Relaxed crystal structures

Gd2C (R-3m), relaxed in r2SCAN:
{"group": "R-3m", "cell": {"a": 3.648, "c": 18.409}, "sites": [["Gd", "6c", 0, 0, 0.2605], ["C", "3a", 0, 0, 0]]}

GdTa4C5 (R-3m), relaxed in r2SCAN:
{"group": "R-3m", "cell": {"a": 3.208, "c": 40.224}, "sites": [["Gd", "3a", 0, 0, 0], ["Ta", "6c", 0, 0, 0.198], ["Ta", "6c", 0, 0, 0.4041], ["C", "6c", 0, 0, 0.1034], ["C", "6c", 0, 0, 0.2919], ["C", "3b", 0, 0, 0.5]]}

GdTa2W2C5 (R-3m), relaxed in r2SCAN:
{"group": "R-3m", "cell": {"a": 3.18, "c": 39.595}, "sites": [["Gd", "3a", 0, 0, 0], ["Ta", "6c", 0, 0, 0.1999], ["W", "6c", 0, 0, 0.4047], ["C", "6c", 0, 0, 0.1023], ["C", "6c", 0, 0, 0.2916], ["C", "3b", 0, 0, 0.5]]}

GdC6 (R-3m), relaxed in r2SCAN:
{"group": "R-3m", "cell": {"a": 4.319, "c": 13.627}, "sites": [["Gd", "3a", 0, 0, 0], ["C", "18g", 0.3335, 0, 0.5]]}

Gd2Fe17 (R-3m), relaxed in r2SCAN:
{"group": "R-3m", "cell": {"a": 8.582, "c": 12.37}, "sites": [["Gd", "6c", 0, 0, 0.3402], ["Fe", "6c", 0, 0, 0.0966], ["Fe", "9d", 0.5, 0, 0.5], ["Fe", "18f", 0.2918, 0, 0], ["Fe", "18h", 0.5007, 0.4993, 0.1551]]}

Gd2Fe17 (R-3m), relaxed in PBE:
{"group": "R-3m", "cell": {"a": 8.47, "c": 12.409}, "sites": [["Gd", "6c", 0, 0, 0.3409], ["Fe", "6c", 0, 0, 0.0963], ["Fe", "9d", 0.5, 0, 0.5], ["Fe", "18f", 0.2944, 0, 0], ["Fe", "18h", 0.5003, 0.4997, 0.1575]]}
